Relaxed point defects in Mg4As2O (I4/mmm)

Each is one defect in a periodic cell, named by the atoms that it adds and removes. Nearby atoms may have rearranged, and its site needn't be the most stable one. Unless it was free, the lattice is the bulk crystal's, which may come from another functional.

One interstitial As atom (As19Mg36O9, charge -1), relaxed in r2SCAN+rVV10:
64
Lattice="-6.1186 -6.1186 -6.8696 -6.1186 6.1186 -6.8696 6.1186 -6.1186 -6.8696" pbc="T T T"
O -6.075 -6.15 -20.378
Mg -5.899 -6.188 -18.346
Mg -8.087 -4.08 -16.054
Mg -4.048 -4.081 -16.093
As -6.071 -6.147 -15.732
As -2.023 -6.145 -15.732
As -6.074 -2.01 -15.727
As -2.022 -2.01 -15.729
As -10.164 -1.939 -15.711
O -8.15 -4.08 -13.952
O -4.047 -4.079 -14
Mg -4.047 -6.102 -13.791
Mg -6.105 -4.08 -13.809
Mg -1.989 -4.079 -13.812
Mg -4.047 -2.055 -13.792
O -4.047 -8.12 -13.67
Mg -1.992 -8.121 -13.704
Mg -8.186 -2.027 -13.725
Mg -6.103 -0.034 -13.704
O -4.047 -0.037 -13.673
Mg -1.992 -0.037 -13.706
Mg -0.122 -10.197 -13.523
O 0.044 -8.127 -13.503
O -8.139 -0.031 -13.501
As -6.089 -6.053 -11.952
As -2.007 -6.05 -11.954
As -6.085 -2.105 -11.954
As -2.003 -2.105 -11.955
Mg -4.049 -8.18 -11.496
Mg 0.223 -8.089 -11.473
Mg -8.321 -0.073 -11.474
Mg -4.048 0.022 -11.495
Mg -8.116 -4.08 -11.328
Mg -4.044 -4.078 -11.335
Mg 0.022 -4.079 -11.325
Mg -1.866 -6.392 -9.42
Mg -6.233 -1.768 -9.415
Mg -1.865 -1.765 -9.42
Mg -6.127 2.038 -9.185
Mg 2.071 -5.988 -9.147
Mg 2.071 -2.17 -9.149
As -5.275 -4.076 -8.965
As -2.806 -4.078 -8.961
As -4.045 -0.105 -8.841
As 0.156 -4.077 -8.722
As 3.989 -4.076 -8.723
Mg -4.046 -5.877 -7.162
Mg -4.045 -2.279 -7.158
O -6.061 2.038 -7.084
Mg -6.026 -0.013 -6.855
Mg -2.066 -0.014 -6.856
Mg -4.046 2.037 -6.918
Mg -6.025 4.091 -6.857
Mg 2.072 -4.079 -6.825
Mg 0.016 -2.005 -6.833
Mg -1.854 -4.078 -6.643
O -2.018 -2.009 -6.628
As -4.049 -4.082 -4.961
As 0.105 -4.081 -4.89
As 4.042 -4.079 -4.896
As -4.048 0.114 -4.937
As -4.047 3.956 -4.937
Mg -2.199 -1.965 -4.601
Mg -0.112 -0.267 -2.543

One interstitial As atom (As19Mg36O9, charge +2, atomic moments summing to 0.5 μB), relaxed in r2SCAN+rVV10:
64
Lattice="-6.1186 -6.1186 -6.8696 -6.1186 6.1186 -6.8696 6.1186 -6.1186 -6.8696" pbc="T T T"
As -4.072 -5.903 -16.779
Mg -4.086 -3.435 -16.01
As -1.941 -10.257 -15.699
As -6.248 -2.007 -15.689
As -1.919 -2.009 -15.693
As -10.202 -2.026 -15.578
O -4.083 -4.056 -13.974
Mg -4.085 -6.116 -13.883
Mg -2.044 -8.171 -13.837
Mg -6.13 -4.099 -13.82
Mg -2.036 -4.099 -13.821
Mg -0.032 -10.235 -13.688
Mg 0.045 -6.148 -13.662
Mg -8.163 -2.066 -13.689
Mg -0.004 -2.066 -13.692
O 0.008 -8.214 -13.57
O 0 -4.099 -13.62
Mg -4.083 -2.031 -13.611
Mg -10.202 -0.044 -13.61
O -8.137 -0.026 -13.561
O -0.029 -0.027 -13.564
As -6.026 -6.142 -11.892
As -2.137 -6.144 -11.896
As -6.036 -2.103 -11.834
As -2.131 -2.105 -11.833
Mg -8.091 -4.117 -11.461
Mg -0.076 -4.115 -11.461
Mg -7.774 -0.062 -11.486
Mg -0.387 -0.067 -11.484
Mg -0.137 -8.142 -11.444
Mg -4.081 -4.154 -11.368
Mg -4.082 -8.121 -11.336
Mg -4.083 0.016 -11.348
Mg -6.078 -6.134 -9.246
Mg -2.088 -6.135 -9.248
Mg 2.035 -6.117 -9.156
Mg 2.032 -2.533 -9.243
Mg -6.032 -2.113 -9.212
Mg -2.131 -2.111 -9.209
Mg -6.036 2.054 -9.186
Mg -2.128 2.052 -9.186
As -7.783 -0.02 -8.869
As -0.376 -0.023 -8.869
As -0.108 -4.14 -8.829
As -4.082 -4.128 -8.691
As -4.082 -0.048 -8.709
O 2.036 -2.044 -7.225
Mg 0.015 -6.137 -6.957
O 2.036 -6.131 -7.02
Mg 4.056 -6.138 -6.957
Mg -0.004 -2.052 -6.966
Mg -2.016 -4.116 -6.818
Mg 2.035 -4.091 -6.828
Mg -4.082 -2.039 -6.822
Mg -2.089 -0.03 -6.794
Mg -4.083 1.995 -6.808
O -2.054 -2.094 -6.702
O -2.047 2.02 -6.749
As 0.093 -4.061 -4.967
As 3.978 -4.063 -4.968
As -4.082 -4.114 -4.863
As -4.083 -0.054 -4.877
As -4.087 3.963 -4.93
Mg -1.912 -2.023 -4.576

One interstitial Mg atom (As18Mg37O9, charge +2), relaxed in r2SCAN+rVV10:
64
Lattice="-6.1186 -6.1186 -6.8696 -6.1186 6.1186 -6.8696 6.1186 -6.1186 -6.8696" pbc="T T T"
Mg -6.054 -6.06 -18.36
Mg -4.014 -4.082 -16.176
Mg -4.022 -8.092 -16.041
As -6.017 -6.034 -15.711
As -6.016 -2.125 -15.713
As -2.042 -6.037 -15.57
As -2.043 -2.123 -15.571
Mg -6.137 -4.08 -13.881
Mg -2.042 -8.177 -13.733
Mg -4.089 -6.105 -13.673
Mg 0.006 -6.105 -13.676
Mg -4.089 -2.057 -13.672
Mg 0.006 -2.057 -13.676
Mg -8.161 -2.056 -13.642
O -4.132 -4.08 -13.474
Mg -2.042 -4.081 -13.534
O 0.049 -4.081 -13.479
As -2.04 -6.247 -11.752
As -10.108 -1.94 -11.828
As -6.215 -1.94 -11.827
As -2.037 -1.916 -11.752
Mg 0.065 -8.219 -11.49
Mg -4.691 -4.082 -11.469
Mg 0.604 -4.082 -11.472
Mg -4.147 0.059 -11.49
Mg -8.159 0.068 -11.354
Mg -2.042 -4.081 -10.34
Mg -6.188 2.037 -9.304
Mg -2.041 -6.723 -9.191
Mg 2.099 -6.191 -9.173
Mg -6.182 -1.973 -9.171
Mg -2.04 -1.441 -9.19
Mg -2.041 2.036 -9.215
As -4.192 -4.078 -8.913
As 0.11 -4.081 -8.913
As 4.077 -4.08 -8.802
As -4.182 0.083 -8.844
As -4.184 3.994 -8.845
O -2.041 -6.172 -7.184
O -2.041 -1.993 -7.182
Mg -2.04 -4.082 -7.115
Mg -4.065 -6.129 -6.994
Mg -0.017 -6.129 -6.993
Mg -4.065 -2.033 -6.993
Mg -0.018 -2.034 -6.991
Mg -4.064 2.038 -7.013
O 2.03 -6.127 -6.889
Mg 4.077 -6.103 -6.863
Mg -6.136 -4.081 -6.927
Mg 2.054 -4.081 -6.927
O -6.112 -2.036 -6.894
O 2.029 -2.036 -6.889
O -2.042 2.038 -6.919
Mg -2.043 0.013 -6.773
As -4.003 -4.083 -5.084
As -0.079 -4.083 -5.083
As 4.079 -4.081 -4.962
As -3.989 -0.106 -4.961
As -0.098 -0.106 -4.957
Mg 1.97 -2.101 -4.622
Mg -2.042 2.038 -4.558
Mg -2.042 -2.111 -4.486
Mg -0.063 -0.072 -2.302
O 0.006 -0.008 -0.025

O in place of one As atom (As17Mg36O10, charge +1), relaxed in r2SCAN+rVV10:
63
Lattice="-6.1186 -6.1186 -6.8696 -6.1186 6.1186 -6.8696 6.1186 -6.1186 -6.8696" pbc="T T T"
Mg -6.122 -6.106 -17.327
Mg -8.445 -3.779 -16.094
Mg -3.791 -3.783 -16.088
As -1.99 -6.117 -15.712
As -6.113 -1.996 -15.719
As -1.981 -10.25 -15.617
As -1.983 -1.983 -15.618
O -6.114 -6.11 -15.214
Mg -4.188 -6.116 -14.061
O -8.143 -4.09 -14.024
Mg -6.118 -4.146 -14.018
O -4.091 -4.09 -14.007
Mg -2.046 -8.119 -13.71
Mg -2.046 -4.114 -13.708
Mg -8.13 -2.046 -13.711
Mg -4.104 -2.044 -13.708
O -8.157 0.002 -13.687
O -4.078 0.003 -13.673
Mg 0.001 -10.234 -13.612
O 0.002 -8.156 -13.64
O 0.002 -4.078 -13.641
Mg 0.002 -2 -13.612
Mg -10.235 0 -13.627
Mg -2 0.001 -13.624
As -6.119 -2.134 -11.858
As -2.129 -6.117 -11.836
As -10.21 -2.012 -11.758
As -2.019 -2.009 -11.752
Mg 0.001 -8.125 -11.457
Mg 0.002 -4.105 -11.457
Mg -8.125 0 -11.457
Mg -4.108 0.002 -11.457
Mg -4.177 -8.03 -11.404
Mg -4.178 -4.199 -11.404
Mg -2.077 -6.118 -9.18
Mg 2.079 -6.119 -9.184
Mg -2.321 -2.338 -9.222
Mg 2.322 -2.336 -9.221
Mg -6.117 -2.078 -9.201
Mg -6.118 2.081 -9.199
As 0.004 -4.114 -8.848
As -4.131 0.002 -8.845
As -4.138 4.138 -8.753
As -4.139 -4.133 -8.75
Mg -1.93 0.002 -7.193
O -2.024 -2.026 -7.148
Mg 0.001 -1.97 -7.14
O 2.027 -2.026 -7.136
O -6.117 -6.118 -7.028
Mg 0.001 -6.116 -6.891
Mg -6.118 0.002 -6.894
Mg -2.013 -4.07 -6.84
Mg 2.016 -4.071 -6.839
Mg -4.07 -2.001 -6.844
Mg -4.069 2.005 -6.844
As -0.001 -3.984 -4.987
As -3.983 0.001 -4.972
As -0.002 0.002 -5.047
As -4.095 -4.111 -4.883
As 4.101 -4.109 -4.883
Mg -1.942 -1.916 -4.526
Mg -1.942 1.923 -4.526
Mg 0 0 -2.247

O in place of one Mg atom (As18Mg35O10, charge -2), loosely relaxed in r2SCAN+rVV10:
63
Lattice="-6.1186 -6.1186 -6.8696 -6.1186 6.1186 -6.8696 6.1186 -6.1186 -6.8696" pbc="T T T"
Mg -8.209 -3.954 -16.261
Mg -4.074 -7.942 -16.126
Mg -4.066 -4.277 -16.121
O -4.78 -6.108 -15.757
As -2.004 -10.175 -15.738
As -1.786 -6.113 -15.724
As -6.211 -2.063 -15.724
As -2.002 -2.066 -15.74
O -4.139 -4.106 -13.983
Mg -4.081 -6.118 -13.857
Mg -4.112 -2.071 -13.88
Mg -2.057 -8.159 -13.822
Mg -6.187 -4.115 -13.805
Mg -2.053 -4.076 -13.813
O 0.009 -8.184 -13.686
O 0.01 -4.055 -13.669
Mg -8.179 -2.04 -13.748
Mg -2.034 0 -13.72
Mg -0.022 -10.251 -13.638
Mg -0.023 -1.985 -13.633
Mg -10.262 0 -13.639
O -8.175 -4.058 -13.496
As -2.186 -2.104 -11.974
As -2.098 -6.124 -11.884
As -6.061 -1.993 -11.877
As -6.008 -6.121 -11.84
As -10.196 -2.027 -11.83
Mg -0.01 -8.162 -11.484
Mg -4.1 -4.083 -11.478
Mg 0.001 -4.079 -11.485
Mg -8.145 -0.001 -11.481
Mg -8.21 -3.922 -11.443
Mg -4.077 0.002 -11.433
Mg -2.086 -2.165 -9.395
Mg -2.105 -6.113 -9.197
Mg 2.139 -6.122 -9.213
Mg -6.074 -2.092 -9.21
Mg -6.074 2.091 -9.218
As -0.095 -4.056 -8.858
As -0.628 0 -8.929
As -4.067 -4.041 -8.806
As -3.967 0.002 -8.772
As -4.072 4.044 -8.802
O 2.031 -6.118 -7.119
O 1.978 -2.01 -7.139
Mg -0.005 -6.118 -6.962
Mg 2.006 -4.044 -7.017
O -2.067 -6.118 -6.899
Mg -2.06 -4.078 -6.878
Mg -0.068 -2.004 -6.936
Mg -6.091 -0.001 -6.871
Mg -4.067 -2.069 -6.84
Mg -4.067 2.069 -6.839
Mg -2.06 -0.001 -6.692
O -2.056 -2.061 -6.624
As 3.932 -4.007 -5.112
As -4.076 -4.093 -4.961
As 0.062 -4.124 -5.009
As -4.146 -0.005 -4.92
Mg -2.095 -2.196 -4.573
Mg 2.022 -2.031 -4.595
Mg -0.042 0.003 -2.314
O -0.017 0 -0.25

O in place of one Mg atom (As18Mg35O10, charge -4), loosely relaxed in r2SCAN+rVV10:
63
Lattice="-6.1186 -6.1186 -6.8696 -6.1186 6.1186 -6.8696 6.1186 -6.1186 -6.8696" pbc="T T T"
Mg -6.181 -5.228 -18.601
Mg -7.643 -3.719 -16.703
Mg -3.999 -4.199 -16.093
Mg -3.848 -8.129 -16.048
As -6.154 -6.002 -15.863
As -2.026 -10.206 -15.701
As -1.989 -6.014 -15.727
As -1.946 -2.074 -15.646
As -6.081 -2.018 -15.545
Mg -3.911 -6.24 -13.794
Mg -0.093 -6.165 -13.81
Mg -6.121 -4.179 -13.801
O -4.068 -4.16 -13.77
Mg -2.013 -4.087 -13.76
Mg -8.2 -2.064 -13.778
Mg -4.065 -2.072 -13.813
Mg 0.016 -1.997 -13.612
O -0.04 0.005 -13.628
O 0.007 -4.097 -13.544
Mg -1.488 -8.967 -13.11
As -2.155 -2.181 -11.859
As -2.058 -6.327 -11.822
As -10.136 -2.054 -11.804
As -6.16 -2.045 -11.798
As -2.865 1.497 -11.74
O -0.49 -9.442 -11.488
Mg -4.029 -4.197 -11.514
Mg 0.094 -4.051 -11.477
Mg -8.114 0.045 -11.479
Mg 0.306 -7.778 -11.216
Mg -4.205 -0.502 -11.152
Mg -2.026 -2.086 -9.258
Mg -6.08 2.054 -9.34
Mg -2.121 -6.075 -9.18
Mg 2.187 -6.052 -9.214
Mg -6.122 -5.949 -9.032
Mg -6.234 -2.201 -9.015
As -4.07 -4.126 -8.901
As -0.053 -4.121 -8.913
As -4.129 4.088 -8.782
As -4.201 0.016 -8.684
O 2.016 -6.169 -7.226
O 1.937 -2.057 -7.154
O -2.067 -2.001 -7.168
Mg -2.086 0.034 -7.09
O -2.046 -6.137 -7.003
Mg -2.007 -4.062 -6.957
Mg 1.956 -4.073 -7.005
O -6.082 -1.983 -7.023
Mg -0.035 -1.965 -7.045
Mg 0.012 -6.133 -6.933
Mg 4.054 -6.082 -6.853
Mg -4.148 -2.202 -6.941
Mg -4.066 2.05 -6.942
Mg -4.143 -5.989 -6.845
O -2.024 2.022 -6.696
As -0.098 -3.93 -5.11
As -3.763 -4.114 -4.964
As 0.034 -0.051 -4.987
As -3.968 -0.018 -4.946
Mg 1.945 -2.139 -4.59
Mg -1.995 -2.049 -4.55
Mg -2.061 2.046 -4.617

O in place of one Mg atom (As18Mg35O10, charge -1, atomic moments summing to 0.5 μB), loosely relaxed in r2SCAN+rVV10:
63
Lattice="-6.1186 -6.1186 -6.8696 -6.1186 6.1186 -6.8696 6.1186 -6.1186 -6.8696" pbc="T T T"
Mg -8.238 -3.905 -16.211
Mg -4.038 -7.938 -16.122
Mg -4.036 -4.284 -16.118
As -2.001 -10.176 -15.751
O -4.836 -6.11 -15.756
As -1.803 -6.114 -15.728
As -6.215 -2.056 -15.722
As -1.998 -2.06 -15.747
O -4.122 -4.1 -13.982
Mg -4.073 -6.117 -13.855
Mg -4.095 -2.061 -13.889
Mg -2.045 -8.158 -13.809
Mg -6.171 -4.053 -13.782
Mg -2.043 -4.078 -13.803
O 0.008 -8.183 -13.687
O 0.009 -4.055 -13.678
Mg -8.186 -2.029 -13.742
O -8.18 -0.001 -13.727
Mg -2.023 0.001 -13.713
Mg -0.021 -10.255 -13.63
Mg -0.021 -1.982 -13.628
Mg -10.262 0 -13.624
As -6.046 -6.122 -11.919
As -2.104 -6.122 -11.881
As -2.168 -2.085 -11.932
As -6.05 -2.006 -11.867
As -10.185 -2.04 -11.823
Mg 0.007 -8.166 -11.479
Mg -4.079 -4.073 -11.48
Mg 0.012 -4.068 -11.479
Mg -8.232 -3.94 -11.463
Mg -8.132 0.002 -11.488
Mg -4.077 0.003 -11.429
Mg -2.119 -2.213 -9.334
Mg -2.102 -6.12 -9.208
Mg 2.144 -6.121 -9.209
Mg -6.085 -2.097 -9.206
Mg -6.084 2.097 -9.211
As -0.625 0.001 -9.009
As -0.097 -4.065 -8.855
As -4.084 -4.065 -8.82
As -3.991 0.004 -8.779
As -4.086 4.067 -8.818
O 2.039 -6.119 -7.113
O 1.992 -2.016 -7.127
Mg -0.002 -6.118 -6.962
Mg 2.023 -4.056 -7.024
Mg -2.067 -4.092 -6.872
Mg -0.053 -2.065 -6.916
Mg -6.095 0 -6.869
Mg -4.08 -2.075 -6.849
Mg -4.078 2.075 -6.848
O -2.062 -2.06 -6.687
Mg -2.106 0 -6.724
O -2.06 2.059 -6.681
As 3.949 -4.03 -5.067
As -4.064 -4.079 -4.956
As 0.068 -4.111 -4.999
As -4.137 -0.005 -4.913
Mg -2.115 -2.178 -4.594
Mg 2.039 -2.044 -4.607
Mg -0.046 0.001 -2.299
O -0.012 0 -0.24

O in place of one Mg atom (As18Mg35O10, charge -3, atomic moments summing to 0.6 μB), relaxed in r2SCAN+rVV10:
63
Lattice="-6.1186 -6.1186 -6.8696 -6.1186 6.1186 -6.8696 6.1186 -6.1186 -6.8696" pbc="T T T"
Mg -6 -5.439 -18.529
Mg -7.648 -3.838 -16.696
Mg -3.788 -8.07 -16.078
Mg -3.944 -4.164 -16.047
As -6.172 -6 -15.866
As -2.014 -10.193 -15.676
As -1.949 -6.028 -15.719
As -6.095 -2.023 -15.671
As -1.945 -2.061 -15.634
Mg -3.895 -6.226 -13.802
Mg -6.127 -4.142 -13.828
O -4.07 -4.144 -13.82
Mg -8.205 -2.056 -13.798
Mg -4.075 -2.065 -13.826
Mg -0.08 -6.163 -13.718
Mg -2.011 -4.085 -13.726
O -8.154 -4.076 -13.579
Mg -0.004 -1.985 -13.612
O -0.063 0.019 -13.578
O 0.004 -4.084 -13.521
Mg -1.569 -8.985 -13.171
As -2.161 -2.122 -11.861
As -2.089 -6.307 -11.835
As -6.144 -2.059 -11.819
As -10.146 -2 -11.79
As -3.154 1.743 -11.711
O -0.628 -9.754 -11.587
Mg 0.46 -8.169 -11.457
Mg -4.044 -4.18 -11.501
Mg 0.145 -4.072 -11.463
Mg -8.099 0.011 -11.489
Mg -4.171 -0.511 -11.144
Mg -1.985 -2.081 -9.264
Mg -6.1 2.045 -9.302
Mg 2.136 -6.158 -9.226
Mg -2.073 -6.09 -9.21
Mg -6.155 -5.94 -9.004
As -4.08 -4.112 -8.886
As -0.08 -4.126 -8.92
Mg -6.215 -2.174 -8.941
As -4.221 -0.005 -8.676
As -4.171 4.135 -8.729
O 2.005 -6.162 -7.221
O -2.037 -1.996 -7.153
O 1.93 -2.028 -7.233
Mg 1.931 -4.04 -7.148
Mg -0.021 -1.945 -7.06
Mg -2.097 0.047 -7.06
O -2.042 -6.129 -6.961
Mg -1.987 -4.062 -6.983
Mg -4.084 -2.167 -6.997
Mg 0.011 -6.152 -6.946
Mg -4.141 -5.979 -6.892
Mg -4.075 2.059 -6.94
Mg 4.02 -6.031 -6.796
O -6.034 -1.996 -6.834
As -0.066 -3.976 -5.081
As 0.02 -0.023 -5.007
As -3.722 -4.036 -4.937
As -3.979 -0.012 -4.932
Mg -2.07 2.053 -4.618
Mg -1.958 -1.966 -4.535
Mg 1.914 -1.943 -4.488

As in place of one O atom (As19Mg36O8, charge -1), loosely relaxed in r2SCAN+rVV10:
63
Lattice="-6.1186 -6.1186 -6.8696 -6.1186 6.1186 -6.8696 6.1186 -6.1186 -6.8696" pbc="T T T"
Mg -6.097 -6.129 -18.158
Mg -8.193 -4.042 -16.077
Mg -4.046 -4.042 -16.075
As -2.039 -6.124 -15.673
As -10.11 -2.122 -15.678
As -2.129 -2.128 -15.673
As -6.118 -2.048 -15.67
Mg -2.072 -8.123 -13.741
Mg -4.097 -6.123 -13.74
Mg -6.119 -4.103 -13.742
O -4.101 -4.107 -13.745
Mg -2.075 -4.128 -13.74
Mg -0.014 -2.275 -13.743
Mg -8.12 -2.076 -13.741
Mg -4.115 -2.078 -13.74
Mg -6.117 -0.003 -13.74
O -4.177 -0.003 -13.741
As -6.118 -6.118 -11.852
As -2.041 -6.125 -11.809
As -10.102 -2.128 -11.805
As -2.137 -2.136 -11.813
As -6.122 -2.049 -11.811
Mg 0.002 -8.124 -11.417
Mg 0.001 -4.121 -11.417
Mg -8.188 -4.041 -11.401
Mg -4.052 -4.04 -11.403
Mg -8.13 0 -11.414
Mg -4.104 -0.002 -11.414
Mg -2.009 -6.119 -9.197
Mg 2.013 -6.119 -9.197
Mg -2.069 -2.082 -9.207
Mg 2.073 -2.088 -9.205
Mg -6.115 -2.004 -9.195
Mg -6.117 1.99 -9.196
As 0 -4.072 -8.798
As -3.977 -3.992 -8.806
As 3.988 -3.992 -8.799
As -4.078 0 -8.8
As 0 -0.003 -8.759
Mg -3.84 -6.117 -6.874
O -1.938 -6.121 -6.872
Mg 3.845 -6.115 -6.872
Mg -1.999 -4.045 -6.871
Mg 2 -4.045 -6.871
Mg -6.113 -3.847 -6.877
Mg -4.042 -2.006 -6.872
O -2.016 -2.016 -6.869
Mg 0.001 -2.016 -6.868
O 2.018 -2.019 -6.867
O -6.116 -1.945 -6.877
Mg -6.115 -0.002 -6.87
Mg -2.025 0 -6.87
O -6.118 1.941 -6.87
Mg -4.046 2.005 -6.87
O -2.018 2.016 -6.875
As -6.117 6.116 -6.869
As 0 -4.075 -4.942
As -3.985 -3.996 -4.933
As 3.993 -3.997 -4.94
As -4.079 -0.005 -4.941
Mg -2.073 -2.083 -4.537
Mg 2.077 -2.088 -4.536
Mg 0.016 -0.037 -2.453

As in place of one Mg atom (As19Mg35O9, charge +1), loosely relaxed in r2SCAN+rVV10:
63
Lattice="-6.1186 -6.1186 -6.8696 -6.1186 6.1186 -6.8696 6.1186 -6.1186 -6.8696" pbc="T T T"
As -6.101 -6.121 -18.065
Mg -4.009 -8.213 -16.031
Mg -4.003 -4.022 -16.037
As -2.034 -6.115 -15.657
As -10.164 -2.067 -15.689
As -6.114 -2.065 -15.668
As -2.072 -2.066 -15.69
As -6.115 -6.118 -15.626
Mg -8.151 -2.026 -13.751
O -4.062 -8.166 -13.703
Mg -2.022 -8.164 -13.741
O 0.002 -8.176 -13.735
Mg -4.02 -6.117 -13.728
Mg 0.001 -6.118 -13.734
O -4.061 -4.069 -13.69
Mg -2.021 -4.071 -13.738
O 0.002 -4.06 -13.734
Mg -6.116 -4.036 -13.735
Mg -4.082 -2.026 -13.747
As -6.117 -6.118 -11.878
As -2.029 -6.119 -11.805
As -10.225 -1.972 -11.791
As -6.122 -2.042 -11.809
As -2.005 -1.977 -11.792
Mg -0.003 -8.148 -11.438
Mg -8.113 -4.102 -11.441
Mg -4.116 -4.096 -11.445
Mg 0.001 -4.085 -11.436
Mg -8.168 0.001 -11.436
Mg -4.061 0.003 -11.439
Mg -2.032 -6.119 -9.178
Mg 2.038 -6.12 -9.178
Mg -2.107 -2.094 -9.166
Mg -6.117 -2.039 -9.175
Mg -6.118 2.039 -9.175
Mg -2.11 2.093 -9.166
As -4.045 -4.05 -8.821
As 0.003 -4.057 -8.796
As 4.046 -4.049 -8.82
As -4.084 0.002 -8.791
O -6.117 -6.119 -7.17
Mg -4.093 -6.119 -6.912
O -2.034 -6.119 -6.889
Mg 0.002 -6.118 -6.876
O 2.037 -6.118 -6.878
Mg 4.097 -6.118 -6.903
Mg -6.119 -4.111 -6.897
Mg -2.031 -4.091 -6.881
Mg 2.036 -4.091 -6.878
Mg 0.001 -2.082 -6.865
Mg -4.094 -2.043 -6.872
Mg -2.097 0.001 -6.86
Mg -4.094 2.046 -6.872
Mg -6.118 4.111 -6.897
O -2.055 -2.048 -6.826
O -2.054 2.05 -6.832
As -4.111 -4.15 -4.925
As 0 -4.074 -4.94
As 4.11 -4.139 -4.927
As -4.088 0.001 -4.934
Mg -1.995 -2.014 -4.572
Mg 2.006 -2.02 -4.573
Mg 0 0.001 -2.348

Mg in place of one O atom (As18Mg37O8, charge +2), relaxed in r2SCAN+rVV10:
63
Lattice="-6.1186 -6.1186 -6.8696 -6.1186 6.1186 -6.8696 6.1186 -6.1186 -6.8696" pbc="T T T"
Mg -6.09 -6.13 -18.207
Mg -4.134 -8.089 -16.098
Mg -4.131 -4.166 -16.113
As -6.06 -2.152 -15.644
As -2.171 -2.134 -15.624
As -6.087 -6.123 -15.537
As -2.149 -6.121 -15.502
Mg -0.051 -10.228 -13.775
Mg -8.18 -2.039 -13.794
Mg -4.126 -2.035 -13.815
Mg -0.049 -2.026 -13.778
O -0.052 -8.177 -13.703
Mg -0.027 -6.125 -13.663
O -0.051 -4.074 -13.679
Mg -2.098 -8.177 -13.602
Mg -6.146 -4.085 -13.614
Mg -2.098 -4.075 -13.594
Mg -6.144 -0.01 -13.571
O -4.128 -0.01 -13.644
Mg -2.111 -0.009 -13.576
Mg -4.119 -6.124 -13.488
O -4.124 -4.04 -13.416
As -10.215 -1.977 -11.884
As -1.976 -6.131 -11.682
As -6.27 -1.973 -11.748
As -1.993 -1.97 -11.741
Mg 0.015 -8.237 -11.425
Mg 0.019 -4.012 -11.428
Mg -4.135 -3.5 -11.402
Mg -4.113 -0.007 -11.379
Mg -8.261 -0.011 -11.273
Mg -4.121 -6.132 -10.239
Mg 1.995 -6.128 -9.18
Mg -1.456 -6.127 -9.132
Mg -6.226 -1.985 -9.095
Mg -2.013 -1.978 -9.105
Mg -6.225 1.968 -9.103
Mg -2.014 1.962 -9.107
As -4.139 -3.975 -8.834
As 0.057 -3.984 -8.777
As 3.945 -4.004 -8.758
As -4.137 -0.003 -8.763
As -4.133 3.947 -8.832
O -2.016 -6.129 -7.131
Mg -4.079 -6.129 -7.041
Mg -2.062 -4.098 -6.928
Mg 1.99 -4.103 -6.947
Mg -4.121 -2.031 -6.862
O -2.072 -2.049 -6.868
Mg -4.121 2.015 -6.858
O -2.071 2.032 -6.855
Mg -0.029 -2.051 -6.753
Mg -2.101 -0.008 -6.803
O 1.993 -2.091 -6.57
As -4.098 -4.16 -5.022
As -0.151 -4.159 -4.883
As 4.121 -4.157 -4.879
As -4.119 -0.013 -4.927
As -0.146 -0.018 -4.828
Mg 1.98 -2.627 -4.541
Mg -2.137 -2.117 -4.544
Mg -2.138 2.104 -4.546
Mg -0.654 -0.006 -2.289

Mg in place of one O atom (As18Mg37O8, charge +4), loosely relaxed in r2SCAN+rVV10:
63
Lattice="-6.1186 -6.1186 -6.8696 -6.1186 6.1186 -6.8696 6.1186 -6.1186 -6.8696" pbc="T T T"
Mg -4.184 -8.012 -16.067
Mg -4.169 -4.199 -16.137
As -6.057 -2.17 -15.666
As -2.189 -2.247 -15.623
As -2.173 -6.156 -15.499
As -6.085 -6.121 -15.501
Mg -8.164 -2.044 -13.822
Mg -4.144 -2.045 -13.842
O -0.046 -8.126 -13.679
Mg -0.071 -2.161 -13.717
Mg -2.102 -8.165 -13.585
Mg -0.017 -6.129 -13.641
Mg -6.148 -4.07 -13.614
Mg -2.109 -4.12 -13.583
O -0.047 -4.138 -13.645
Mg -6.157 -0.012 -13.559
O -4.172 -0.021 -13.63
Mg -2.211 0.026 -13.568
Mg -4.123 -6.117 -13.473
O -4.126 -4.029 -13.391
As -10.214 -1.99 -11.883
As -1.93 -1.914 -11.786
As -1.995 -6.135 -11.673
As -6.298 -1.976 -11.75
Mg 0.002 -8.213 -11.422
Mg 0.054 -4.061 -11.417
Mg -4.139 -3.448 -11.415
Mg -4.176 0.027 -11.372
Mg -8.243 -0.039 -11.25
Mg 0.002 -0.013 -11.211
Mg -4.124 -6.02 -10.223
Mg -1.383 -6.116 -9.168
Mg 1.95 -6.141 -9.169
Mg -1.999 -1.951 -9.116
Mg -6.193 -1.922 -9.112
Mg -6.246 1.924 -9.117
Mg -1.958 1.874 -9.102
As 0.11 -3.957 -8.791
As -4.111 -3.857 -8.839
As -4.127 0.025 -8.776
As -4.336 4.105 -8.77
As 4.082 -4.2 -8.649
O -1.971 -6.123 -7.199
Mg -3.95 -6.129 -7.037
Mg -2.032 -4.084 -6.967
O -2.073 2.044 -6.951
Mg 1.973 -4.098 -6.917
Mg -6.132 -3.991 -6.927
Mg -4.102 -1.989 -6.866
Mg -4.103 2.003 -6.854
O -2.065 -2.041 -6.828
Mg -0.024 -2.045 -6.755
Mg -2.088 0.005 -6.792
O 1.997 -2.088 -6.601
As -4.176 -4.279 -5.102
As -0.172 -4.15 -4.89
As 4.112 -4.116 -4.856
As -4.073 -0.015 -4.908
As -0.126 0.002 -4.886
Mg -2.123 -2.107 -4.597
Mg 1.946 -2.545 -4.533
Mg -2.099 2.089 -4.486
Mg -0.705 -0.253 -2.453
